Relaxed structures from a DFT study of gaseous SiCl2(SH); name: dichloro(sulfanyl)silicon

They can include metastable forms and fragments. An ion may have rearranged or come apart. Learned potentials proposed many of the starting structures.

The neutral form of SiCl2(SH) (2 Cl, 1 H, 1 S and 1 Si atoms, doublet), relaxed in ωB97X-D3(BJ):
5
pbc="F F F"
Si -0.509 -0.016 0.484
Cl 0.283 -0.802 2.197
Cl -0.202 2.013 0.459
S 0.513 -0.975 -1.104
H -0.086 -0.22 -2.036

The cation of SiCl2(SH) (2 Cl, 1 H, 1 S and 1 Si atoms, charge +1, singlet), relaxed in ωB97X-D3(BJ):
5
pbc="F F F"
Si -0.005 0.043 0.495
Cl 0.176 -0.787 2.251
Cl -0.416 1.951 0.383
S 0.237 -1.119 -1.145
H 0.007 -0.089 -1.984

The anion of SiCl2(SH) (2 Cl, 1 H, 1 S and 1 Si atoms, charge -1, singlet), relaxed in ωB97X-D3(BJ):
5
pbc="F F F"
Si -0.9 -0.19 0.719
Cl -0.705 -1.757 -0.807
Cl -1.285 1.448 -0.691
S 1.273 0.194 1.034
H 1.617 0.305 -0.256
